Relaxed structures: R-3c Cr2O3(01-12) on 4H SiC(11-20)

2 cells of Cr2O3(01-12) on 1 of SiC(11-20), with [01-1-1] along [1-100]; the film is strained by +1.8% and −0.7% in the plane and −0.9% along its normal. The learned potential PET-MAD placed the film on the substrate, for up to three pairs of terminations. DFT then relaxed up to 6 Å on each side of the interface, with the rest of the substrate held and the rest of the film rigid, and the same atoms of each slab alone.

The interface (48 C, 40 Cr, 60 O and 48 Si atoms), relaxed in r2SCAN+rVV10:
196
Lattice="5.3243 0 0 0 10.0628 0 0 0 48" pbc="T T F"
C 2.645 1.851 6.505
C 2.679 6.88 6.509
C 0.902 4.351 6.586
C 4.418 9.383 6.588
Si 2.85 0.123 6.747
Si 2.468 5.153 6.75
Si 1.081 2.62 6.774
Si 4.242 7.652 6.776
C 5.302 1.866 8.043
Si 3.545 2.509 7.996
C 3.55 4.388 8.04
Si 5.302 5.022 8.021
C 0.02 6.898 8.043
Si 1.777 7.544 7.996
C 1.769 9.423 8.04
Si 0.018 10.053 8.024
C 2.665 1.886 9.581
Si 0.885 2.518 9.611
C 0.871 4.41 9.592
Si 2.649 5.029 9.607
C 2.658 6.919 9.579
Si 4.438 7.549 9.611
C 4.45 9.441 9.595
Si 2.672 10.06 9.607
C 5.322 1.882 11.132
Si 3.547 2.513 11.125
C 3.547 4.406 11.129
Si 5.322 5.027 11.131
C 0.002 6.913 11.132
Si 1.776 7.545 11.125
C 1.777 9.437 11.129
Si 0.002 10.059 11.131
C 2.662 1.884 12.666
Si 0.887 2.515 12.666
C 0.887 4.407 12.666
Si 2.662 5.03 12.666
C 2.662 6.916 12.666
Si 4.437 7.546 12.666
C 4.437 9.438 12.666
Si 2.662 10.062 12.666
C 0 1.884 14.203
Si 3.549 2.515 14.203
C 3.549 4.407 14.203
Si 0 5.03 14.203
C 0 6.916 14.203
Si 1.775 7.546 14.203
C 1.775 9.438 14.203
Si 0 10.062 14.203
C 2.662 1.884 15.74
Si 0.887 2.515 15.74
C 0.887 4.407 15.74
Si 2.662 5.03 15.74
C 2.662 6.916 15.74
Si 4.437 7.546 15.74
C 4.437 9.438 15.74
Si 2.662 10.062 15.74
C 0 1.884 17.277
Si 3.549 2.515 17.277
C 3.549 4.407 17.277
Si 0 5.03 17.277
C 0 6.916 17.277
Si 1.775 7.546 17.277
C 1.775 9.438 17.277
Si 0 10.062 17.277
Si 2.664 0.005 18.802
C 2.644 1.889 18.812
Si 0.866 2.513 18.824
C 0.872 4.405 18.822
Si 2.647 5.033 18.799
C 2.668 6.918 18.812
Si 4.445 7.545 18.82
C 4.438 9.437 18.815
C 3.511 4.426 20.327
Si 1.793 7.572 20.339
C 1.786 9.459 20.328
C 5.274 1.879 20.356
Si 3.504 2.539 20.351
Si 5.291 5.024 20.356
C 0.023 6.912 20.361
Si 0.002 10.055 20.352
Si 2.581 5.066 21.845
Si 2.691 0.042 21.859
C 2.589 1.913 21.894
Si 0.794 2.477 21.927
C 0.838 4.362 21.909
C 2.706 6.942 21.884
Si 4.487 7.518 21.93
C 4.452 9.405 21.9
C 3.481 4.499 23.275
Si 1.79 7.693 23.295
C 1.806 9.543 23.326
C 5.134 1.807 23.444
Si 3.441 2.644 23.372
Si 5.208 5.004 23.37
C 0.154 6.826 23.414
Si 0.049 10.031 23.399
O 2.459 2.781 24.845
O 4.808 9.143 24.817
O 5.239 4.128 24.935
O 2.259 7.816 24.965
Cr 2.896 9.672 25.238
Cr 0.489 2.237 25.315
Cr 3.157 4.671 25.318
Cr 0.288 7.272 25.398
O 4.211 1.235 26.04
O 1.562 5.699 26.05
O 1.492 0.667 26.051
O 4.164 6.218 26.089
Cr 5.248 9.777 26.743
Cr 2.698 2.166 26.773
Cr 0.062 4.727 26.805
Cr 2.623 7.191 26.801
O 3.48 8.967 27.132
O 0.928 3.011 27.175
O 3.575 3.895 27.168
O 0.828 8.04 27.189
O 5.289 0.454 28.549
O 2.637 1.405 28.564
O 5.297 5.495 28.582
O 2.627 6.428 28.58
Cr 0.829 2.2 28.955
Cr 3.486 4.688 28.964
Cr 0.816 7.242 28.973
Cr 3.476 9.731 28.951
O 4.603 3.175 29.674
O 1.943 3.717 29.667
O 4.591 8.213 29.67
O 1.94 8.753 29.667
Cr 3.068 2.159 30.388
Cr 0.406 4.696 30.358
Cr 3.068 7.19 30.388
Cr 0.406 9.727 30.358
O 3.845 0.47 30.779
O 1.181 1.47 30.772
O 3.845 5.501 30.779
O 1.181 6.502 30.772
O 2.966 3.003 32.168
O 0.302 4.004 32.161
O 2.966 8.035 32.168
O 0.302 9.036 32.161
Cr 1.081 2.316 32.552
Cr 3.743 4.809 32.583
Cr 1.081 7.348 32.552
Cr 3.743 9.84 32.583
O 2.26 0.704 33.278
O 4.952 1.252 33.253
O 2.26 5.736 33.278
O 4.952 6.283 33.253
Cr 3.47 2.18 33.949
Cr 3.47 7.211 33.949
Cr 0.807 4.674 33.98
Cr 0.807 9.706 33.98
O 1.584 2.985 34.371
O 4.244 3.986 34.363
O 1.584 8.017 34.371
O 4.244 9.017 34.363
O 0.705 0.488 35.76
O 3.365 1.488 35.752
O 0.705 5.519 35.76
O 3.365 6.52 35.752
Cr 4.144 4.832 36.144
Cr 4.144 9.863 36.144
Cr 1.482 2.293 36.175
Cr 1.482 7.324 36.175
O 2.692 3.768 36.845
O 2.692 8.799 36.845
O 5.323 3.22 36.87
O 5.323 8.251 36.87
Cr 3.87 2.266 37.613
Cr 1.214 4.775 37.592
Cr 3.87 7.298 37.613
Cr 1.214 9.806 37.592
O 4.621 0.522 37.996
O 1.967 1.48 37.996
O 4.621 5.553 37.996
O 1.967 6.512 37.996
O 3.727 3.054 39.335
O 1.074 3.992 39.321
O 3.727 8.085 39.335
O 1.074 9.024 39.321
Cr 1.808 2.222 39.775
Cr 4.474 4.819 39.773
Cr 1.808 7.253 39.775
Cr 4.474 9.851 39.773
O 2.975 0.716 40.582
O 0.309 1.296 40.578
O 2.975 5.747 40.582
O 0.309 6.328 40.578
Cr 4.185 2.442 41.13
Cr 1.527 4.601 41.125
Cr 4.185 7.474 41.13
Cr 1.527 9.632 41.125
O 5.075 4.035 41.55
O 5.075 9.066 41.55
O 2.407 3.005 41.554
O 2.407 8.036 41.554

The strained slab of R-3c Cr2O3(01-12) alone (40 Cr and 60 O atoms), relaxed in r2SCAN+rVV10:
100
Lattice="5.3243 0 0 0 10.0628 0 0 0 30.24" pbc="T T F"
O 2.12 3.003 6.86
O 4.78 3.912 6.859
O 2.12 8.035 6.86
O 4.78 8.943 6.859
Cr 0.363 2.314 7.303
Cr 3.025 4.6 7.308
Cr 0.363 7.346 7.303
Cr 3.025 9.632 7.308
O 1.467 0.675 7.857
O 4.128 1.209 7.858
O 1.467 5.706 7.857
O 4.128 6.24 7.858
Cr 2.59 2.182 8.584
Cr 5.252 4.734 8.581
Cr 2.59 7.213 8.584
Cr 5.252 9.765 8.581
O 0.772 2.985 9.045
O 0.772 8.016 9.045
O 3.435 3.931 9.053
O 3.435 8.962 9.053
O 5.233 0.468 10.415
O 2.571 1.41 10.419
O 5.233 5.5 10.415
O 2.571 6.441 10.419
Cr 0.756 2.193 10.831
Cr 3.415 4.725 10.836
Cr 0.756 7.225 10.831
Cr 3.415 9.756 10.836
O 4.538 3.189 11.537
O 1.879 3.728 11.527
O 4.538 8.22 11.537
O 1.879 8.759 11.527
Cr 3.01 2.169 12.246
Cr 0.348 4.707 12.215
Cr 3.01 7.201 12.246
Cr 0.348 9.738 12.215
O 3.786 0.481 12.636
O 1.122 1.481 12.629
O 3.786 5.512 12.636
O 1.122 6.513 12.629
O 2.907 3.014 14.025
O 0.243 4.015 14.018
O 2.907 8.046 14.025
O 0.243 9.046 14.018
Cr 1.022 2.327 14.409
Cr 3.684 4.819 14.44
Cr 1.022 7.358 14.409
Cr 3.684 9.851 14.44
O 2.201 0.715 15.135
O 4.894 1.263 15.11
O 2.201 5.747 15.135
O 4.894 6.294 15.11
Cr 3.412 2.191 15.806
Cr 0.749 4.685 15.837
Cr 3.412 7.222 15.806
Cr 0.749 9.716 15.837
O 1.526 2.996 16.228
O 4.186 3.997 16.22
O 1.526 8.028 16.228
O 4.186 9.028 16.22
O 0.647 0.499 17.617
O 3.307 1.499 17.609
O 0.647 5.53 17.617
O 3.307 6.531 17.609
Cr 1.424 2.304 18.032
Cr 4.086 4.843 18.001
Cr 1.424 7.335 18.032
Cr 4.086 9.874 18.001
O 5.265 3.231 18.727
O 2.633 3.779 18.702
O 5.265 8.262 18.727
O 2.633 8.81 18.702
Cr 1.156 4.785 19.449
Cr 1.156 9.817 19.449
Cr 3.811 2.277 19.47
Cr 3.811 7.309 19.47
O 4.562 0.532 19.853
O 1.908 1.491 19.853
O 4.562 5.564 19.853
O 1.908 6.523 19.853
O 3.668 3.064 21.192
O 1.016 4.003 21.178
O 3.668 8.096 21.192
O 1.016 9.035 21.178
Cr 1.75 2.233 21.632
Cr 4.415 4.83 21.63
Cr 1.75 7.264 21.632
Cr 4.415 9.862 21.63
O 2.917 0.727 22.439
O 0.25 1.307 22.435
O 2.917 5.758 22.439
O 0.25 6.339 22.435
Cr 4.127 2.453 22.987
Cr 1.469 4.611 22.982
Cr 4.127 7.485 22.987
Cr 1.469 9.643 22.982
O 2.349 3.016 23.411
O 5.016 4.046 23.407
O 2.349 8.047 23.411
O 5.016 9.077 23.407
